Relaxed crystal structures

PbBr2 (Pnma), relaxed in r2SCAN+rVV10:
{"group": "Pnma", "cell": {"a": 8.004, "b": 4.725, "c": 9.581}, "sites": [["Pb", "4c", 0.2344, 0.25, 0.0895], ["Br", "4c", 0.1419, 0.25, 0.4206], ["Br", "4c", 0.0172, 0.25, 0.8384]]}

PbBr2 (Fm-3m), relaxed in r2SCAN+rVV10:
{"group": "Fm-3m", "cell": {"a": 7.316}, "sites": [["Pb", "4a", 0, 0, 0], ["Br", "8c", 0.25, 0.25, 0.25]]}

PbBr2 (P42/mnm), relaxed in r2SCAN+rVV10:
{"group": "P4_2/mnm", "cell": {"a": 7.066, "c": 4.538}, "sites": [["Pb", "2a", 0, 0, 0], ["Br", "4f", 0.3005, 0.3005, 0]]}

CsPbBr3 (P4/mbm), relaxed in r2SCAN+rVV10:
{"group": "P4/mbm", "cell": {"a": 8.117, "c": 5.996}, "sites": [["Cs", "2c", 0, 0.5, 0.5], ["Pb", "2a", 0, 0, 0], ["Br", "2b", 0, 0, 0.5], ["Br", "4g", 0.1836, 0.6836, 0]]}

Cs3Pb2Br7 (I4/mmm), relaxed in r2SCAN+rVV10:
{"group": "I4/mmm", "cell": {"a": 5.862, "c": 29.449}, "sites": [["Cs", "2b", 0, 0, 0.5], ["Cs", "4e", 0, 0, 0.3212], ["Pb", "4e", 0, 0, 0.1017], ["Br", "2a", 0, 0, 0], ["Br", "4e", 0, 0, 0.2015], ["Br", "8g", 0, 0.5, 0.0954]]}

CsPbBr3 (Pnma), relaxed in r2SCAN:
{"group": "Pnma", "cell": {"a": 8.454, "b": 11.804, "c": 8.128}, "sites": [["Cs", "4c", 0.0618, 0.25, 0.9815], ["Pb", "4b", 0, 0, 0.5], ["Br", "4c", 0.4912, 0.25, 0.0692], ["Br", "8d", 0.2968, 0.036, 0.6998]]}
